Relaxed structures: amorphous SiO2/HfO2 with an oxide layer of 75% Ge and 25% Eu

Each slab has the added oxide between SiO2 below and HfO2 above. Learned potentials melted, quenched and relaxed it. DFT then relaxed only its middle, for up to 12 steps.

A slab (Eu2Ge6Hf24O111Si24), relaxed in r2SCAN:
167
Lattice="10.5 0 0 0 10.5 0 0 0 29" pbc="T T F"
O 9.89 1.242 5.147
O 2.17 0.05 5.188
O 4.675 0.869 5.213
O 7.197 1.579 5.39
O 4.207 8.718 5.55
O 5.341 3.475 5.668
Si 0.76 0.581 5.841
Si 3.661 10.243 5.818
Si 5.706 1.906 5.933
O 4.379 6.017 5.927
O 2.787 3.875 6.03
Si 8.631 1.666 6.141
Si 4.265 4.461 6.382
Si 4.683 7.5 6.54
O 0.191 9.733 6.547
O 8.65 3.185 6.73
O 0.354 4.46 6.698
O 1.183 1.843 6.766
O 6.298 7.531 6.802
Si 1.56 3.396 6.977
O 8.454 5.859 7.104
Si 9.352 4.511 7.333
O 8.646 0.603 7.383
O 3.704 10.429 7.443
O 5.608 1.663 7.55
Si 7.62 7.162 7.689
O 8.622 8.437 7.686
Si 9.533 9.768 7.69
O 3.813 7.754 7.896
O 4.452 4.374 8.006
Si 4.726 0.668 8.473
O 2.054 3.38 8.522
O 9.582 4.357 8.93
O 2.499 5.67 8.964
Si 3.276 4.243 9.115
O 6.141 10.407 9.113
O 7.167 7.053 9.214
Si 3.283 7.023 9.284
O 9.159 10.144 9.347
O 3.829 1.155 9.685
Si 7.653 0.341 9.767
O 7.627 2.013 9.873
O 6.595 4.718 9.916
O 4.649 6.643 10.029
Si 6.211 6.264 10.234
O 2.179 7.582 10.396
O 3.965 3.844 10.471
Si 9.938 4.658 10.497
Si 7.221 3.399 10.668
O 10.28 6.3 10.674
Si 3.681 0.736 11.237
O 0.785 3.971 11.183
O 8.631 4.041 11.271
O 7.571 10.275 11.313
O 2.506 10.16 11.394
Si 1.026 7.031 11.46
O 6 3.018 11.673
O 6.421 6.879 11.711
O 5.023 0.031 11.774
O 3.432 2.02 12.131
Si 4.364 3.381 12.073
Si 6.445 10.281 12.443
O 0.988 8.325 12.495
Si 1.598 4.348 12.567
O 3.215 4.513 12.622
O 1.205 5.958 12.739
Si 2.38 9.211 12.697
O 3.679 8.209 12.796
Ge 5.321 7.52 12.949
O 6.333 8.935 13.375
O 6.839 0.885 13.597
O 4.908 3.304 13.755
O 1.085 3.464 13.81
O 5.306 6.068 13.878
O 2.153 10.163 13.99
Ge 6.106 2.272 14.451
O 9.779 0.354 14.684
O 7.473 3.317 14.806
Ge 4.159 5.242 14.982
Eu 0.86 6.966 15.107
Ge 0.878 0.055 15.172
O 2.947 6.463 15.171
O 9.086 8.145 15.217
Ge 1.596 3.425 15.53
Eu 7.891 10.137 15.48
O 3.3 3.793 15.615
O 8.221 5.61 15.661
O 5.891 1.466 15.988
O 1.24 1.687 16.034
Si 7.217 4.398 15.967
O 0.666 4.858 16.089
O 5.637 4.961 16.12
O 1.021 9.023 16.094
O 6.671 8.336 16.229
Ge 8.118 7.224 16.356
O 7.313 3.816 17.506
O 9.508 7.179 17.672
O 7.111 10.374 17.773
O 1.882 3.341 17.872
O 7.097 6.699 17.922
O 1.566 6.885 17.895
O 4.585 10.287 17.946
O 9.773 10.454 17.861
Hf 5.738 1.483 18.038
O 9.892 3.329 18.04
O 4.56 6.875 18.018
O 4.764 3.329 18.123
Hf 5.841 8.613 18.149
O 1.79 10.447 18.055
Hf 0.676 5.019 18.185
Hf 0.634 8.745 18.175
Hf 0.667 1.64 18.298
Hf 5.743 5.154 18.334
O 7.297 1.768 19.353
Hf 8.446 3.43 19.4
Hf 3.117 6.899 19.439
Hf 8.447 10.426 19.375
Hf 3.241 3.34 19.465
Hf 8.44 6.891 19.479
Hf 3.215 10.36 19.482
O 2.084 5.092 19.635
O 7.291 8.631 19.567
O 2.046 8.618 19.668
O 2.055 1.683 19.771
O 7.26 5.076 19.751
O 9.828 5.261 19.782
O 9.815 8.639 19.843
O 4.576 1.535 19.864
O 9.799 1.582 19.904
O 4.525 5.146 19.944
O 4.558 8.628 19.903
O 3.417 3.382 21.548
O 8.668 3.375 21.544
O 8.662 6.886 21.545
O 3.408 10.389 21.549
O 8.659 10.386 21.543
O 3.41 6.891 21.552
O 0.696 3.383 21.737
O 5.945 3.384 21.736
O 0.689 6.885 21.744
O 5.937 6.886 21.746
O 0.686 10.386 21.743
O 5.936 10.385 21.745
Hf 4.824 1.636 22.032
Hf 10.074 1.635 22.029
Hf 4.828 5.133 22.033
Hf 10.079 5.131 22.028
Hf 4.822 8.637 22.038
Hf 10.073 8.636 22.03
Hf 2.161 3.383 23.131
Hf 7.413 3.38 23.128
Hf 2.159 6.886 23.134
Hf 7.412 6.883 23.13
Hf 2.157 10.387 23.134
Hf 7.409 10.384 23.13
O 3.452 1.636 23.506
O 8.702 1.63 23.503
O 3.456 5.134 23.502
O 8.707 5.13 23.496
O 3.451 8.641 23.51
O 8.703 8.635 23.5
O 1.01 1.639 23.558
O 6.262 1.637 23.558
O 1.016 5.133 23.557
O 6.268 5.132 23.558
O 1.01 8.636 23.557
O 6.263 8.635 23.56

A slab (Eu2Ge6Hf24O111Si24), relaxed in r2SCAN:
167
Lattice="10.5 0 0 0 10.5 0 0 0 29" pbc="T T F"
O 2.688 8.373 5.168
O 5.634 8.903 5.208
O 8.114 7.74 5.265
O 8.917 5.226 5.5
O 0.233 7.231 5.489
O 9.83 2.774 5.713
O 2.514 5.866 5.838
O 7.098 3.295 5.916
Si 9.237 6.753 5.928
Si 4.132 8.754 5.87
O 1.936 1.716 5.988
Si 1.753 7.309 6.015
Si 7.04 8.724 6.012
O 4.581 2.198 6.178
Si 8.638 3.799 6.213
O 4.945 4.82 6.158
O 7.721 10.191 6.231
Si 0.407 1.832 6.54
O 3.812 10.216 6.478
O 10.269 0.332 6.584
Si 5.612 3.394 6.582
Si 3.354 1.25 6.689
Si 3.883 5.871 6.733
O 4.424 7.41 6.758
Si 8.854 0.055 7.344
O 6.888 8.104 7.533
O 9.16 6.843 7.551
O 1.863 7.658 7.635
O 8.757 3.938 7.84
O 0.353 2.418 8.078
O 8.46 1.379 8.194
O 5.71 3.415 8.186
O 3.043 1.366 8.258
O 3.432 5.638 8.288
Si 8.254 7.881 8.405
O 9.001 9.326 8.388
Si 9.342 2.672 8.671
Si 2.546 6.866 8.913
O 3.679 7.923 9.492
O 5.414 1.346 9.671
Si 3.748 1.452 9.696
Si 5.439 2.999 9.704
O 7.924 7.762 9.976
O 3.83 3.064 10.088
O 1.63 6.471 10.185
O 9.123 2.446 10.283
O 5.413 6.206 10.627
O 3.137 0.426 10.745
O 6.347 3.786 10.785
Si 4.582 7.603 10.789
O 5.729 8.726 11.042
O 7.797 10.434 10.985
O 10.328 0.258 11.13
Si 7.358 8.85 11.087
Si 8.951 1.094 11.24
Si 5.909 5.082 11.663
Si 1.853 7.098 11.703
O 1.145 8.544 11.666
O 3.466 7.258 11.953
Si 0.591 9.915 12.286
Si 3.274 0.371 12.366
O 7.946 8.251 12.483
O 7.143 5.602 12.591
O 4.731 4.75 12.706
O 8.749 1.709 12.77
O 1.136 6.167 12.801
O 1.736 0.373 12.88
O 3.973 1.73 12.931
O 4.037 9.636 12.979
O 0.459 3.57 13.199
O 10.106 9.64 13.526
Ge 7.436 7.001 13.585
Ge 9.737 2.606 13.938
Ge 1.2 4.951 14.041
Si 4.408 4.563 14.264
O 2.824 4.532 14.45
Si 4.225 1.741 14.536
O 6.524 8.022 14.74
O 5.093 3.132 14.766
O 8.542 3.451 14.94
O 8.397 6.449 14.949
O 2.424 7.789 14.914
Eu 4.402 8.841 14.931
O 5.242 0.596 15.072
O 10.334 1.502 15.203
O 5.144 5.656 15.225
Ge 10.13 10.184 15.186
O 2.839 1.751 15.311
O 0.268 5.126 15.508
Eu 7.131 1.676 15.62
O 8.366 10.191 15.569
O 10.106 8.381 15.881
O 1.269 10.091 16.057
Ge 1.393 8.239 16.19
Hf 8.053 8.215 16.204
Hf 8.979 4.953 16.347
Ge 5.354 5.057 16.923
Hf 1.983 1.401 17.025
O 6.968 4.285 16.968
O 3.871 9.021 17.192
O 3.895 4.215 17.256
O 8.649 6.716 17.51
O 6.713 8.97 17.468
O 1.621 7.246 17.583
O 6.992 1.617 17.713
O 3.72 1.443 17.926
O 5.48 6.457 17.93
O 9.309 3.785 18.045
O 1.562 3.083 18.061
O 9.161 10.294 18.318
Hf 5.053 8.274 18.437
O 1.586 0.04 18.587
Hf 7.288 0.042 18.961
Hf 7.36 3.389 18.991
Hf 3.589 3.455 19.11
O 5.497 3.682 19.263
O 5.366 10.028 19.398
Hf 3.438 0.1 19.462
Hf 0.287 3.623 19.473
Hf 1.632 6.969 19.485
O 0.038 5.689 19.584
Hf 8.898 6.927 19.555
Hf 10.44 10.362 19.739
O 0.104 8.269 19.765
O 2.507 5.056 19.901
O 2.977 8.555 19.895
O 10.498 1.805 20.018
O 7.867 5.209 19.964
O 7.804 8.624 19.991
O 7.685 1.694 20.062
O 2.833 1.839 20.16
O 3.986 3.456 21.648
O 3.993 6.948 21.648
O 9.241 6.951 21.648
O 9.241 10.448 21.65
O 9.238 3.448 21.65
O 3.991 10.446 21.651
O 1.462 3.449 21.845
O 6.712 3.449 21.844
O 1.467 6.951 21.84
O 6.716 6.95 21.847
O 1.465 10.45 21.846
O 6.715 10.448 21.842
Hf 2.578 1.7 22.134
Hf 7.829 1.699 22.134
Hf 2.58 5.2 22.132
Hf 7.828 5.199 22.134
Hf 2.584 8.7 22.134
Hf 7.833 8.7 22.135
Hf 5.241 3.449 23.232
Hf 10.492 3.448 23.234
Hf 5.246 6.949 23.234
Hf 10.498 6.949 23.229
Hf 5.248 10.447 23.232
Hf 10.496 10.447 23.234
O 3.952 1.705 23.603
O 9.2 1.7 23.607
O 3.949 5.202 23.608
O 9.201 5.202 23.605
O 3.957 8.698 23.608
O 9.207 8.701 23.608
O 1.141 1.698 23.661
O 6.391 1.698 23.657
O 1.142 5.2 23.655
O 6.391 5.198 23.658
O 1.148 8.698 23.657
O 6.398 8.701 23.659

A slab (Eu2Ge6Hf24O111Si24), relaxed in r2SCAN:
167
Lattice="10.5 0 0 0 10.5 0 0 0 29" pbc="T T F"
O 8.064 9.692 5.051
O 6.904 7.275 5.292
O 8.141 2.042 5.492
O 1.685 6.778 5.562
O 9.667 7.594 5.567
O 1.143 9.414 5.556
O 4.306 6.373 5.689
Si 8.178 8.204 5.756
O 1.596 1.596 5.87
O 2.412 4.269 5.93
Si 8.206 0.493 6.046
Si 0.683 7.931 6.09
O 10.346 3.455 6.245
Si 2.838 5.842 6.216
Si 5.647 7.048 6.345
Si 0.858 0.258 6.438
Si 1.409 3.101 6.503
O 9.749 0.4 6.56
Si 8.802 3.103 6.569
O 8.108 4.556 6.744
O 6.993 0.261 7.141
O 5.395 8.51 7.074
O 7.948 8.412 7.377
O 6.148 6.028 7.493
O 0.767 7.976 7.72
O 2.857 6.079 7.81
Si 6.639 9.309 7.809
O 8.52 2.298 7.965
O 1.36 10.481 7.961
O 1.627 2.932 8.09
Si 7.375 5.182 8.061
Si 0.899 9.18 8.811
O 6.852 3.969 8.995
O 8.435 5.903 9.048
Si 7.781 2.711 9.359
Si 3.049 5.684 9.379
O 6.487 9.563 9.388
Si 2.066 2.787 9.638
O 10.041 9.331 9.67
O 2.963 4.121 9.818
O 4.563 6.054 9.848
O 6.735 1.622 9.905
O 2.122 9.218 9.903
O 2.793 1.374 9.969
O 1.838 6.499 10.097
O 8.908 3.135 10.428
Si 6.89 0.151 10.536
Si 8.269 6.362 10.603
O 6.874 7.206 10.602
O 0.857 2.734 10.71
Si 2.263 0.074 10.808
O 9.687 7.109 10.847
O 8.425 0.158 11.041
Si 5.355 6.815 11.023
Si 0.663 6.509 11.203
Si 9.853 9.949 11.178
O 0.742 0.271 11.419
Si 10.142 3.531 11.394
O 0.329 4.986 11.493
O 4.312 8.012 11.459
O 8.056 5.269 11.793
O 5.945 10.404 11.8
O 3.275 10.339 12.011
O 1.251 7.367 12.45
O 5.45 6.179 12.566
O 9.667 9.137 12.596
Si 4.679 10.292 12.782
O 9.549 3.456 12.935
Ge 4.358 7.456 13.174
Si 8.47 4.706 13.284
Ge 0.524 8.54 13.517
O 4.694 1.095 13.727
O 4.809 9.016 13.835
O 9.183 6.021 14.004
O 3.182 6.585 14.076
O 7.325 4.124 14.224
O 1.577 9.746 14.19
O 2.578 2.652 14.517
Si 3.772 1.679 14.915
O 0.181 7.959 15.189
O 0.979 5.512 15.579
Ge 9.794 6.352 15.631
Ge 2.594 6.27 15.689
O 3.085 0.537 15.937
O 4.83 2.249 16.017
Eu 1.125 3.173 15.991
Eu 6.644 3.645 16.202
Hf 1.38 9.731 16.19
O 3.411 4.91 16.398
O 0.296 0.905 16.506
O 9.125 4.924 16.547
O 2.738 7.829 16.517
O 8.783 7.558 16.739
O 8.019 10.445 16.708
O 5.911 8.018 16.982
Ge 7.466 8.803 16.994
Hf 3.827 1.132 17.83
O 2.572 2.811 17.768
O 8.009 2.759 17.824
O 5.966 5.181 17.793
O 2.623 9.828 17.909
Hf 9.268 1.077 17.981
O 0.116 9.242 17.967
O 10.49 2.907 18.12
Hf 4.051 8.254 18.112
O 0.354 6.355 18.236
O 5.128 10.082 18.243
Hf 4.012 4.399 18.278
O 5.161 2.65 18.356
Hf 9.259 4.558 18.573
O 3.586 6.355 18.643
Ge 9.605 7.753 18.552
O 8.035 8.878 18.769
O 8.438 6.435 19.069
O 7.815 0.911 19.512
O 2.584 1.062 19.626
Hf 1.386 2.73 19.598
Hf 6.51 6.001 19.571
Hf 1.391 9.806 19.606
Hf 6.653 2.609 19.663
O 2.533 4.419 19.728
Hf 1.741 6.324 19.724
Hf 6.477 9.886 19.729
O 2.619 8.201 19.801
O 10.499 0.933 19.853
O 7.752 4.3 19.888
O 5.542 7.935 19.908
O 0.059 4.47 20.146
O 0.017 8.039 20.142
O 5.223 4.504 20.152
O 5.394 1.015 20.264
O 1.203 2.734 21.75
O 1.208 6.23 21.75
O 1.203 9.727 21.749
O 6.459 2.731 21.758
O 6.458 6.224 21.754
O 6.453 9.733 21.756
O 3.929 2.73 21.943
O 9.18 6.234 21.946
O 9.173 9.73 21.941
O 9.179 2.734 21.954
O 3.931 6.23 21.951
O 3.927 9.733 21.951
Hf 5.044 0.982 22.241
Hf 10.289 0.98 22.23
Hf 5.045 4.479 22.238
Hf 10.294 4.484 22.235
Hf 5.041 7.981 22.238
Hf 10.293 7.984 22.231
Hf 2.455 2.73 23.334
Hf 7.707 2.731 23.344
Hf 2.455 6.229 23.337
Hf 7.709 6.23 23.339
Hf 2.453 9.73 23.336
Hf 7.707 9.729 23.338
O 1.156 0.98 23.702
O 6.409 0.984 23.717
O 1.158 4.485 23.712
O 6.41 4.48 23.716
O 1.16 7.982 23.706
O 6.412 7.98 23.708
O 3.598 0.985 23.762
O 8.851 0.976 23.758
O 3.6 4.476 23.757
O 8.853 4.485 23.762
O 3.601 7.979 23.762
O 8.854 7.983 23.759

A slab (Eu2Ge6Hf24O111Si24), relaxed in r2SCAN:
167
Lattice="10.5 0 0 0 10.5 0 0 0 29" pbc="T T F"
O 3.106 8.949 5.066
O 0.48 10.253 5.095
O 5.95 8.423 5.217
O 4.925 0.256 5.547
Si 4.584 9.181 5.744
O 8.492 9.428 5.654
O 8.967 1.576 5.795
Si 1.683 9.349 5.789
O 7.892 6.78 5.892
Si 9.61 0.079 5.973
Si 7.364 8.308 6.061
O 0.907 7.991 6.183
O 6.48 2.259 6.31
O 8.209 4.13 6.486
O 10.202 5.732 6.605
Si 8.014 2.541 6.718
Si 5.309 1.259 6.751
Si 8.597 5.654 6.836
O 3.987 2.076 7.119
O 2.145 10.183 7.101
Si 0.682 6.831 7.261
O 4.511 8.769 7.338
O 10.131 0.107 7.531
O 2.105 6.207 7.633
O 7.072 8.589 7.645
O 5.833 0.377 8.014
Si 1.116 0.447 8.094
O 1.533 2.036 8.079
O 8.243 2.182 8.289
Si 3.064 2.583 8.317
Si 5.747 9.278 8.283
O 3.358 4.165 8.385
O 8.265 6.064 8.386
O 0.012 7.313 8.666
Si 2.675 5.5 8.952
O 1.252 10.075 9.432
Si 9.128 6.923 9.46
O 3.786 6.49 9.612
O 3.6 1.88 9.704
Si 8.897 2.514 9.725
O 9.927 3.76 9.667
O 5.287 8.779 9.743
O 1.55 5.174 10.037
O 8.375 8.146 10.245
O 9.878 1.344 10.273
Si 4.198 7.798 10.501
Si 0.125 4.817 10.673
O 9.569 6.016 10.732
O 7.728 2.751 10.806
Si 1.407 9.32 10.84
O 2.813 8.586 10.86
Si 3.998 2.07 11.253
O 0.177 8.341 11.318
O 5.219 3.093 11.476
O 6.795 5.179 11.571
Si 9.086 8.624 11.651
Si 10.178 0.753 11.757
Si 6.737 3.606 11.755
O 1.163 0.071 11.867
O 4.872 7.394 11.886
O 8.942 10.217 11.934
O 4.472 0.676 11.969
O 2.691 2.715 11.983
O 0.426 4.416 12.211
Ge 1.216 3.008 12.83
O 10.336 1.926 12.862
O 8.246 7.891 12.911
Eu 6.305 6.552 13.084
O 7.15 3.374 13.333
Si 4.965 0.517 13.514
O 6.489 0.94 13.829
O 10.13 9.194 14.019
O 4.809 9.487 14.019
O 4.014 1.484 14.387
Si 7.287 2.221 14.473
O 1.71 3.14 14.508
O 2.403 8.436 14.456
O 4.274 4.493 14.615
Ge 8.895 8.121 14.675
O 4.666 7.03 14.899
O 8.708 1.821 15.023
Ge 3.438 2.974 14.981
O 9.397 6.481 14.975
Si 3.935 8.531 14.981
Ge 1.021 9.31 15.091
O 1.462 0.403 15.415
O 2.114 5.968 15.73
O 7.559 8.616 15.715
O 6.475 2.855 15.797
Ge 3.824 5.74 15.83
Eu 0.074 1.946 16.085
Hf 0.232 6.071 16.407
O 0.084 8.418 16.391
O 10.295 4.176 16.546
O 4.038 8.856 16.541
O 3.438 2.957 16.679
Ge 6.945 2.417 17.415
O 4.356 5.513 17.536
Hf 6.928 9.249 17.544
O 7.411 0.72 17.558
O 9.937 0.621 17.841
O 9.345 6.048 18.014
O 1.327 2.797 18.192
O 1.776 7.939 18.155
O 8.394 2.965 18.328
O 1.504 5.263 18.265
O 5.206 10.185 18.328
O 1.861 10.454 18.263
Hf 3.1 3.877 18.368
Hf 0.146 9.238 18.36
Hf 3.415 9.198 18.438
O 5.638 2.737 18.538
Hf 10.2 4.053 18.649
O 6.374 7.614 18.631
O 8.577 8.838 18.605
Hf 8.831 1.133 19.49
Hf 5.195 6.316 19.568
Hf 8.63 6.92 19.618
Hf 5.106 1.153 19.704
Hf 1.553 1.383 19.669
O 3.357 2.406 19.694
Hf 1.699 6.66 19.703
O 3.679 7.669 19.726
O 10.485 7.811 19.876
O 10.257 2.499 20.005
O 3.475 5.154 20.063
O 7.011 5.562 20.125
O 6.99 0.413 20.169
O 10.389 5.322 20.21
O 3.451 10.461 20.176
O 10.458 10.456 20.16
O 1.702 1.244 21.772
O 5.203 1.244 21.776
O 8.703 1.245 21.776
O 1.704 6.496 21.781
O 5.203 6.492 21.779
O 8.707 6.496 21.778
O 1.707 3.969 21.971
O 5.205 3.965 21.973
O 8.706 3.969 21.976
O 1.706 9.217 21.974
O 5.207 9.215 21.97
O 8.705 9.217 21.972
Hf 3.456 5.082 22.261
Hf 6.956 5.081 22.261
Hf 10.456 5.084 22.263
Hf 3.457 10.33 22.256
Hf 6.957 10.332 22.259
Hf 10.455 10.332 22.257
Hf 1.706 2.494 23.358
Hf 5.205 2.493 23.362
Hf 8.706 2.494 23.362
Hf 1.705 7.746 23.366
Hf 5.205 7.744 23.363
Hf 8.705 7.745 23.363
O 3.455 1.198 23.727
O 6.956 1.198 23.733
O 10.455 1.199 23.729
O 3.457 6.449 23.735
O 6.956 6.449 23.732
O 10.454 6.45 23.737
O 3.455 3.64 23.786
O 6.954 3.639 23.788
O 10.458 3.639 23.786
O 3.457 8.891 23.787
O 6.954 8.89 23.787
O 10.455 8.892 23.786

A slab (Eu2Ge6Hf24O111Si24), relaxed in r2SCAN:
167
Lattice="10.5 0 0 0 10.5 0 0 0 29" pbc="T T F"
O 5.563 3.87 5.205
O 8.309 4.967 5.219
O 2.836 3.386 5.439
O 0.028 6.51 5.479
O 0.514 9.245 5.594
O 0.252 3.848 5.702
O 1.137 1.319 5.897
Si 7.028 4.199 5.907
Si 9.777 5.136 5.941
O 6.629 0.207 6.099
O 9.182 0.542 6.118
O 7.637 2.713 6.115
Si 4.324 3.213 6.081
O 4.456 1.588 6.21
Si 1.472 2.885 6.176
Si 0.607 7.782 6.309
O 4.326 9.26 6.258
Si 0.201 0.11 6.43
Si 7.81 1.194 6.615
O 2.194 7.564 6.627
Si 5.103 0.162 6.651
O 6.644 5.121 7.202
Si 3.623 8.075 7.198
O 4.559 6.758 7.411
O 4.365 4.037 7.504
O 9.522 5.233 7.528
O 10.154 7.907 7.632
O 1.792 2.909 7.767
Si 5.218 5.362 7.97
O 0.399 10.289 8.051
O 7.838 1.337 8.217
O 5.194 0.178 8.259
O 3.38 8.829 8.623
Si 10.381 8.952 8.864
Si 9.16 4.691 9.003
Si 1.421 3.829 9.106
O 1.507 5.478 9.139
O 7.901 3.716 9.269
Si 4.17 10.027 9.38
O 10.343 3.667 9.48
O 5.451 5.536 9.528
Si 7.521 2.165 9.585
O 8.97 8.899 9.597
O 8.939 6.072 9.821
O 1.029 8.109 9.754
O 2.97 0.425 10
O 6.015 2.387 10.23
O 6.862 7.77 10.181
O 2.295 3.191 10.299
Si 1.645 6.66 10.332
Si 8.444 7.519 10.28
O 3.271 6.477 10.536
O 8.332 1.319 10.7
O 5.036 9.536 10.661
O 0.197 0.195 10.773
Si 4.716 5.901 10.925
Ge 1.887 10.449 11.315
Si 5.941 8.417 11.354
Si 5.422 2.968 11.637
Si 9.512 0.876 11.697
Si 2.431 2.725 11.841
O 5.099 4.566 11.755
O 1.087 6.484 11.823
O 8.896 7.651 11.827
O 5.21 7.096 11.924
O 3.982 2.399 12.051
O 2.367 9.093 12.216
O 1.789 1.347 12.376
O 9.752 2.217 12.596
O 6.808 9.038 12.585
O 1.633 3.857 12.722
O 6.407 2.459 12.813
O 9.141 10.183 12.761
Si 8.385 8.768 12.877
O 9.349 5 13.084
Ge 10.468 3.633 13.244
Eu 1.933 7.527 13.606
Si 6.105 1.78 14.259
O 8.734 7.943 14.256
O 4.979 0.665 14.375
Ge 9.055 6.2 14.354
O 7.536 1.083 14.686
O 3.857 7.726 14.915
O 0.223 3.521 15.022
O 2.636 5.483 15.014
O 1.644 9.405 15.068
O 5.863 3.018 15.3
O 7.707 5.56 15.257
O 0.103 6.286 15.26
Ge 1.15 4.858 15.652
Eu 3.961 9.842 15.679
O 10.028 0.958 15.782
Ge 0.967 0.083 16.091
Ge 8.342 1.027 16.188
O 2.311 1.239 16.211
Hf 6.797 4.312 16.386
Hf 3.637 6.58 16.482
O 7.964 2.555 17.067
O 1.924 7.44 17.117
O 5.126 5.147 17.166
O 1.75 4.446 17.299
O 4.745 8.153 17.31
O 7.982 10.22 17.259
O 4.269 0.351 17.761
O 0.908 9.974 17.839
Hf 2.813 2.195 17.862
O 7.913 4.79 18.089
O 4.627 2.784 18.5
O 0.913 2.442 18.567
Hf 1.139 8.01 18.75
O 8.146 7.901 18.764
O 3.479 6.286 18.85
Hf 8.051 2.79 19.099
O 0.071 6.323 19.1
Hf 0.958 4.493 19.21
Hf 4.709 4.717 19.224
Hf 4.662 7.885 19.189
Hf 8.055 9.894 19.175
O 6.804 1.212 19.35
O 9.302 1.17 19.375
Hf 0.715 0.632 19.524
Hf 4.864 0.839 19.491
Hf 8.055 6.16 19.477
O 2.737 1.129 19.603
O 6.038 6.408 19.598
O 2.774 8.706 19.805
O 10.063 9.229 19.844
O 6.061 9.318 19.822
O 2.798 3.948 19.856
O 9.657 3.865 19.907
O 6.455 3.801 19.953
O 1.056 5.122 21.479
O 4.555 5.121 21.479
O 8.058 5.126 21.485
O 1.047 10.372 21.466
O 4.552 10.369 21.465
O 8.051 10.373 21.466
O 1.051 2.595 21.67
O 4.554 2.594 21.668
O 8.054 2.599 21.674
O 1.056 7.842 21.663
O 4.554 7.84 21.663
O 8.055 7.845 21.671
Hf 2.805 8.958 21.945
Hf 6.303 8.958 21.949
Hf 9.806 8.96 21.947
Hf 2.804 3.71 21.959
Hf 6.304 3.712 21.964
Hf 9.804 3.713 21.967
Hf 1.051 1.12 23.054
Hf 4.552 1.12 23.052
Hf 8.051 1.12 23.055
Hf 1.057 6.376 23.061
Hf 4.555 6.374 23.062
Hf 8.057 6.377 23.067
O 2.807 5.079 23.434
O 6.305 5.079 23.439
O 9.812 5.08 23.442
O 2.802 10.327 23.417
O 6.301 10.326 23.422
O 9.799 10.325 23.422
O 2.802 2.268 23.483
O 6.301 2.267 23.486
O 9.802 2.267 23.488
O 2.805 7.524 23.482
O 6.303 7.522 23.483
O 9.809 7.523 23.481
